Relaxed structures from a DFT study of interstitial H in amorphous In-Ga oxide (In:Ga = 1:5)

They can include metastable forms and reference structures, such as a clean host or a free molecule. Learned potentials proposed many of the starting structures, and made any amorphous part.

A periodic cell (Ga60HIn12O108, charge -1), relaxed in HSE06:
181
Lattice="12.9408 0 0 0 12.9408 0 0 0 12.9408" pbc="T T T"
O 9.585 12.315 0.047
Ga 6.165 5.367 0.225
In 12.2 8.18 0.15
O 6.056 8.615 0.217
Ga 10.045 1.197 0.377
O 8.294 1.746 0.437
O 2.892 2.232 0.423
Ga 5.116 10.29 0.429
O 5.797 2.024 0.472
Ga 7.872 8.333 0.456
O 8.566 9.991 0.667
In 2.771 0.216 0.835
O 7.571 4.289 0.805
O 6.502 11.585 0.857
O 1.082 8.474 0.983
Ga 5.656 0.251 1.143
O 0.187 3.322 1.103
O 12.931 6.109 1.099
O 11.638 0.609 1.222
Ga 9.405 4.287 1.245
O 10.452 2.806 1.355
O 11.792 10.87 1.366
Ga 1.959 3.367 1.541
Ga 1.917 6.8 1.54
O 10.639 8.228 1.465
O 1.399 11.854 1.486
O 2.785 5.031 1.654
Ga 7.113 2.57 1.754
O 8.031 7.114 1.794
In 2.244 9.965 1.819
O 5.575 5.956 1.919
Ga 12.044 2.224 2.192
O 10.371 5.526 2.168
In 9.989 10.122 2.165
O 4.41 10.419 2.197
Ga 12.681 12.365 2.247
O 4.241 0.161 2.363
O 6.929 0.836 2.539
O 3.083 8.02 2.679
O 0.551 1.129 2.81
Ga 4.308 4.886 2.773
Ga 12.177 5.865 2.848
Ga 9.694 7.217 2.83
O 5.272 3.3 3.06
O 8.299 3.26 3.054
Ga 6.733 6.879 3.148
O 2.104 3.134 3.38
O 1.144 6.489 3.409
O 9.659 11.842 3.381
Ga 4.419 9.066 3.544
Ga 7.973 12.672 3.548
O 6.158 8.523 3.693
O 9.197 8.918 3.691
O 1.303 9.723 3.735
Ga 4.911 11.976 3.718
O 12.657 4.413 3.943
O 11.315 7.143 3.938
O 11.176 2.216 3.971
O 6.727 11.413 3.974
O 12.393 11.819 4.046
O 8.462 6.287 4.207
Ga 1.532 1.567 4.316
Ga 9.406 2.363 4.291
Ga 1.597 4.78 4.305
Ga 1.817 8.025 4.343
O 3.421 5.206 4.363
Ga 4.726 2.279 4.516
In 7.283 4.328 4.584
O 5.95 5.874 4.606
O 4.129 10.601 4.647
In 7.578 9.671 4.798
Ga 1.029 11.198 4.822
O 8.534 0.867 4.945
O 2.039 12.784 4.881
O 4.821 0.475 4.959
Ga 10.759 11.506 4.96
O 3.543 8.287 5.197
Ga 12.148 3.191 5.266
Ga 11.764 8.164 5.377
O 9.017 3.664 5.52
O 3.139 2.221 5.563
O 6.112 2.923 5.594
O 0.601 2.142 5.814
In 4.292 6.419 5.785
O 0.535 7.639 5.822
O 11.548 9.964 5.778
Ga 8.852 6.852 5.899
O 9.01 10.888 5.882
Ga 3.306 0.339 6.178
O 1.183 4.628 6.182
O 7.577 8.092 6.31
O 1.75 10.495 6.324
Ga 3.735 9.984 6.362
O 10.675 12.805 6.376
H 2.566 6.478 6.534
Ga 8.728 12.623 6.51
O 10.367 7.747 6.619
O 6.892 12.904 6.714
Ga 6.765 1.806 6.849
O 11.281 3.363 6.862
O 5.769 9.947 6.938
Ga 1.99 3.029 7.03
Ga 0.963 6.27 7.099
O 3.944 11.829 7.133
Ga 9.484 3.783 7.348
O 9.094 5.642 7.299
Ga 5.704 11.738 7.526
In 10.324 9.73 7.565
O 4.678 6.574 7.801
O 2.6 1.167 7.889
O 8.086 2.671 7.861
Ga 6.968 8.871 7.862
O 3.149 9.077 7.931
O 3.647 3.612 7.954
Ga 1.524 9.948 8.023
Ga 10.864 12.831 8.23
O 12.09 6.169 8.263
O 5.738 1.896 8.364
Ga 10.297 6.605 8.382
O 8.365 9.966 8.371
O 8.991 12.793 8.434
Ga 12.05 3.066 8.562
O 0.917 3.352 8.615
O 12.936 9.17 8.607
Ga 4.568 4.956 8.737
O 1.65 6.747 8.775
Ga 3.363 7.466 8.933
O 11.14 11.155 8.869
O 11.826 1.207 8.997
Ga 4.048 1.962 9.046
O 10.426 3.744 9.156
O 6.389 4.721 9.159
O 1.412 11.378 9.246
O 6.256 11.71 9.24
O 10.412 8.303 9.345
Ga 2.177 0.059 9.431
Ga 6.939 2.94 9.411
O 6.677 7.863 9.4
Ga 8.063 11.518 9.421
In 12.89 7.412 9.768
O 3.966 0.17 9.861
O 9.085 5.998 9.887
Ga 7.233 6.152 9.977
O 3.876 5.892 10.13
In 12.664 10.556 10.239
Ga 1.456 3.097 10.445
O 3.321 2.85 10.541
O 3.623 8.455 10.504
O 1.212 1.15 10.592
O 8.214 2.859 10.753
Ga 9.676 9.173 10.837
Ga 12.279 1.129 10.868
O 5.777 2.322 10.881
Ga 10.007 3.198 10.861
O 12.486 3.151 10.916
O 8.569 10.628 10.95
Ga 5.292 12.259 10.895
In 5.58 8.46 11.12
O 0.716 8.782 11.247
O 12.291 12.262 11.448
O 7.111 12.844 11.426
Ga 9.947 6.272 11.483
O 11.785 6.643 11.495
O 5.526 10.519 11.499
O 10.579 1.586 11.562
O 1.583 4.591 11.626
O 6.589 6.417 11.697
O 11.202 9.792 11.749
Ga 3.215 5.442 11.774
Ga 7.218 1.704 11.897
O 9.02 7.808 11.945
Ga 2.435 8.611 11.966
Ga 4.393 2.64 12.153
O 10.176 4.591 12.248
In 12.575 4.654 12.5
O 4.628 4.48 12.555
Ga 7.943 11.497 12.585
O 4.417 12.874 12.558
O 2.779 6.941 12.732
Ga 11.19 11.494 12.688
O 3.233 9.966 12.89

A periodic cell (Ga60HIn12O108, charge -1), relaxed in r2SCAN:
181
Lattice="12.9408 0 0 0 12.9408 0 0 0 12.9408" pbc="T T T"
O 9.576 12.349 0.129
Ga 6.144 5.373 0.16
In 12.124 8.205 0.229
O 5.995 8.626 0.272
Ga 10.017 1.225 0.427
O 8.278 1.843 0.42
O 5.776 2.032 0.413
O 2.862 2.236 0.357
Ga 5.071 10.322 0.411
Ga 7.808 8.384 0.574
O 8.53 10.032 0.729
In 2.749 0.227 0.813
O 7.534 4.345 0.828
O 1.083 8.514 0.878
O 6.467 11.601 0.865
Ga 5.632 0.275 1.131
O 0.141 3.335 1.09
O 0.025 6.126 1.129
O 11.672 0.604 1.218
Ga 9.374 4.252 1.369
O 10.435 2.766 1.459
Ga 1.919 3.361 1.468
O 2.757 5.019 1.511
Ga 1.905 6.814 1.488
O 10.535 8.226 1.51
O 11.81 10.874 1.504
O 1.366 11.895 1.502
Ga 7.031 2.618 1.77
O 5.482 6.019 1.797
In 2.202 10.011 1.794
O 8.003 7.119 1.899
Ga 12.063 2.235 2.23
O 10.39 5.526 2.219
In 9.962 10.143 2.232
O 4.381 10.494 2.194
Ga 12.681 12.402 2.329
O 4.218 0.226 2.369
O 6.914 0.859 2.533
Ga 4.309 4.798 2.547
O 3.073 8.111 2.638
O 0.589 1.182 2.844
O 5.308 3.253 2.899
Ga 12.218 5.885 2.863
O 8.34 3.288 3.018
Ga 6.578 6.918 3.047
Ga 9.696 7.217 2.959
O 2.201 3.176 3.307
O 1.221 6.525 3.361
O 9.664 11.92 3.375
Ga 4.394 9.113 3.529
Ga 7.942 12.668 3.564
O 6.11 8.542 3.717
O 1.261 9.785 3.724
Ga 4.895 11.959 3.682
O 9.195 8.934 3.769
O 11.441 7.248 3.888
O 6.7 11.386 3.947
O 11.261 2.295 4.016
O 12.772 4.486 3.994
O 3.557 5.305 4.123
O 12.365 11.909 4.117
Ga 9.467 2.314 4.233
Ga 1.735 4.821 4.216
Ga 1.576 1.678 4.34
Ga 1.837 8.082 4.275
Ga 4.801 2.251 4.413
O 8.728 6.252 4.402
O 6.089 5.906 4.549
In 7.49 4.437 4.605
O 4.074 10.591 4.655
Ga 0.997 11.258 4.849
O 4.857 0.458 4.942
O 8.508 0.906 4.945
In 7.553 9.647 4.889
O 1.992 12.87 4.942
Ga 10.715 11.505 5.007
O 3.507 8.209 5.237
Ga 11.852 8.28 5.327
Ga 12.089 3.384 5.37
O 3.227 2.251 5.509
O 6.192 2.957 5.471
O 9.191 3.657 5.458
In 4.365 6.345 5.66
O 0.728 2.523 5.794
O 0.658 7.726 5.779
O 11.598 10.035 5.835
O 8.973 10.936 5.827
O 2.002 4.986 6.128
Ga 9.061 6.849 6.095
Ga 3.341 0.351 6.179
O 1.739 10.54 6.327
O 7.675 8.011 6.396
Ga 3.689 9.973 6.381
O 10.662 12.82 6.41
H 11.529 5.886 6.472
Ga 8.727 12.629 6.532
O 10.622 7.701 6.625
Ga 6.738 1.786 6.748
O 12.24 5.258 6.668
O 6.886 12.882 6.673
O 11.187 2.866 6.928
Ga 0.881 6.232 6.906
O 5.833 9.91 6.888
Ga 2.131 3.15 6.994
O 3.969 11.803 7.123
Ga 9.509 3.628 7.281
O 9.285 5.513 7.42
Ga 5.735 11.704 7.51
O 4.356 6.493 7.675
O 8.053 2.657 7.796
In 10.543 9.557 7.786
O 2.613 1.146 7.859
O 3.726 3.54 7.945
Ga 7.047 8.876 7.89
O 3.039 9.052 7.919
Ga 1.4 9.924 7.987
O 5.747 1.836 8.301
Ga 10.838 12.83 8.259
O 8.455 9.96 8.364
O 12.764 9.168 8.491
O 8.963 12.832 8.461
Ga 12.101 2.945 8.566
O 0.941 3.419 8.554
O 1.397 6.761 8.584
Ga 4.508 4.955 8.727
Ga 10.475 5.855 8.858
Ga 3.147 7.44 8.926
Ga 4.071 1.905 9.039
O 11.109 11.204 8.999
O 11.818 1.166 9.083
O 6.335 4.735 9.105
O 10.512 3.842 9.195
O 1.354 11.34 9.243
O 6.283 11.659 9.231
Ga 6.917 2.931 9.345
Ga 2.16 0.018 9.393
O 6.586 7.838 9.362
Ga 8.108 11.486 9.416
O 10.456 8.438 9.644
In 12.499 7.37 9.676
O 3.96 0.13 9.844
Ga 7.172 6.156 9.966
O 3.703 5.883 10.065
O 8.982 5.868 10.117
In 12.619 10.532 10.32
Ga 1.458 3.107 10.418
O 3.32 2.852 10.499
O 3.52 8.445 10.474
O 1.228 1.151 10.552
O 8.222 2.842 10.673
O 5.769 2.333 10.815
Ga 12.299 1.119 10.938
O 12.498 3.138 10.892
Ga 9.995 3.217 10.92
Ga 5.301 12.239 10.874
O 8.525 10.672 11.015
In 5.488 8.437 11.131
O 0.632 8.714 11.105
Ga 9.667 9.25 11.058
O 7.081 12.867 11.447
O 5.493 10.498 11.486
O 10.583 1.608 11.613
O 1.56 4.581 11.636
O 6.448 6.447 11.644
O 12.348 12.279 11.551
Ga 9.835 6.291 11.705
O 11.666 6.649 11.708
Ga 3.176 5.451 11.783
Ga 7.209 1.733 11.871
Ga 2.322 8.63 11.941
O 11.202 9.869 11.955
Ga 4.375 2.628 12.101
O 8.896 7.832 12.056
O 10.145 4.544 12.343
O 4.612 4.47 12.502
In 12.534 4.698 12.498
O 4.401 12.858 12.544
Ga 7.933 11.542 12.626
O 2.795 6.977 12.715
Ga 11.247 11.593 12.844
O 3.185 9.989 12.855

A periodic cell (Ga60HIn12O108, charge -1), relaxed in HSE06:
181
Lattice="12.9408 0 0 0 12.9408 0 0 0 12.9408" pbc="T T T"
O 9.582 12.356 0.114
Ga 6.137 5.371 0.154
In 12.119 8.191 0.237
O 6.01 8.638 0.245
Ga 10.016 1.228 0.417
O 8.278 1.854 0.409
O 5.765 2.009 0.42
O 2.871 2.221 0.383
Ga 5.058 10.332 0.387
Ga 7.815 8.39 0.561
O 8.561 10.027 0.706
In 2.779 0.219 0.85
O 7.523 4.344 0.83
O 1.062 8.499 0.893
O 6.485 11.573 0.853
Ga 5.653 0.245 1.132
O 0.147 3.329 1.1
O 0.018 6.105 1.141
O 11.665 0.601 1.228
Ga 9.369 4.25 1.358
O 10.43 2.766 1.451
Ga 1.923 3.355 1.483
O 2.755 5.013 1.538
Ga 1.892 6.805 1.488
O 10.543 8.218 1.516
O 11.805 10.884 1.507
O 1.38 11.903 1.519
Ga 7.032 2.602 1.764
O 5.471 6.014 1.79
In 2.192 10.001 1.77
O 7.992 7.134 1.897
Ga 12.055 2.229 2.224
O 10.375 5.523 2.219
In 9.97 10.127 2.223
O 4.361 10.493 2.167
Ga 12.682 12.4 2.336
O 4.25 0.218 2.381
O 6.947 0.838 2.508
Ga 4.306 4.805 2.572
O 3.069 8.111 2.635
O 0.567 1.18 2.867
O 5.293 3.254 2.919
Ga 12.203 5.883 2.869
O 8.326 3.287 3.016
Ga 6.554 6.939 3.016
Ga 9.687 7.21 2.963
O 2.179 3.179 3.324
O 1.226 6.524 3.364
O 9.669 11.889 3.367
Ga 4.382 9.139 3.505
Ga 7.957 12.65 3.557
O 6.087 8.545 3.721
O 9.176 8.931 3.749
O 1.292 9.796 3.718
Ga 4.904 11.982 3.709
O 11.435 7.254 3.882
O 6.696 11.39 3.946
O 11.243 2.322 4.005
O 12.764 4.509 4.021
O 12.37 11.885 4.122
Ga 9.452 2.32 4.229
Ga 1.732 4.83 4.224
O 3.563 5.301 4.158
Ga 1.839 8.087 4.263
Ga 1.56 1.681 4.354
Ga 4.791 2.278 4.446
O 8.747 6.236 4.415
O 6.1 5.917 4.519
In 7.486 4.444 4.588
O 4.079 10.602 4.647
Ga 1.016 11.263 4.84
O 8.525 0.891 4.92
In 7.554 9.645 4.873
O 4.846 0.483 4.957
Ga 10.707 11.495 5.007
O 1.992 12.88 4.951
O 3.505 8.225 5.23
Ga 11.845 8.269 5.331
Ga 12.084 3.379 5.361
O 3.213 2.26 5.526
O 6.191 2.976 5.488
O 9.149 3.639 5.465
In 4.405 6.397 5.632
O 0.712 2.514 5.805
O 0.655 7.728 5.764
O 11.556 10.015 5.839
O 8.939 10.957 5.797
O 1.962 4.974 6.132
Ga 9.065 6.846 6.099
Ga 3.335 0.359 6.192
O 1.738 10.549 6.33
O 7.677 8.01 6.383
Ga 3.686 9.987 6.373
O 10.657 12.81 6.401
H 11.519 5.939 6.529
Ga 8.721 12.637 6.516
O 10.625 7.69 6.635
O 12.22 5.299 6.707
O 6.885 12.918 6.686
Ga 6.728 1.816 6.778
O 11.176 2.893 6.919
Ga 0.872 6.243 6.904
O 5.853 9.919 6.891
Ga 2.118 3.169 6.993
O 3.986 11.804 7.112
Ga 9.496 3.637 7.276
O 9.293 5.513 7.425
Ga 5.749 11.708 7.503
O 4.352 6.484 7.645
O 8.05 2.67 7.816
In 10.575 9.539 7.806
O 2.627 1.126 7.877
Ga 7.063 8.877 7.878
O 3.048 9.058 7.913
O 3.703 3.539 7.965
Ga 1.411 9.929 7.99
Ga 10.841 12.819 8.245
O 5.739 1.872 8.325
O 8.482 9.941 8.351
O 8.972 12.81 8.444
O 12.778 9.169 8.491
Ga 12.092 2.938 8.552
O 0.93 3.399 8.559
O 1.399 6.779 8.572
Ga 4.512 4.957 8.703
Ga 10.491 5.843 8.859
Ga 3.151 7.436 8.906
Ga 4.059 1.907 9.049
O 11.139 11.201 8.983
O 11.796 1.169 9.075
O 6.335 4.752 9.104
O 10.526 3.845 9.203
O 6.304 11.662 9.222
O 1.367 11.329 9.256
Ga 2.172 0.007 9.406
Ga 6.915 2.955 9.364
O 6.598 7.845 9.356
Ga 8.123 11.463 9.394
In 12.506 7.378 9.677
O 10.485 8.46 9.669
O 3.968 0.132 9.868
O 3.69 5.868 10.037
Ga 7.18 6.167 9.965
O 8.989 5.88 10.112
In 12.625 10.532 10.321
Ga 1.45 3.091 10.419
O 1.216 1.14 10.534
O 3.309 2.829 10.519
O 3.538 8.411 10.467
O 8.228 2.836 10.673
O 5.774 2.368 10.841
Ga 12.291 1.115 10.925
O 12.502 3.126 10.915
Ga 9.998 3.218 10.921
Ga 5.308 12.227 10.876
O 8.538 10.677 11.004
In 5.498 8.438 11.119
O 0.643 8.719 11.089
Ga 9.683 9.259 11.08
O 5.479 10.485 11.463
O 12.341 12.277 11.543
O 7.064 12.87 11.463
O 10.584 1.612 11.61
O 1.557 4.568 11.631
O 6.447 6.444 11.638
Ga 9.855 6.294 11.693
O 11.684 6.643 11.72
Ga 3.165 5.45 11.755
Ga 7.206 1.733 11.871
Ga 2.327 8.611 11.917
O 11.221 9.87 11.967
Ga 4.372 2.647 12.116
O 8.913 7.829 12.056
O 10.146 4.55 12.335
O 4.598 4.484 12.499
In 12.548 4.686 12.504
Ga 7.946 11.542 12.618
O 4.4 12.772 12.585
O 2.756 6.957 12.701
O 3.173 9.957 12.842
Ga 11.253 11.598 12.847
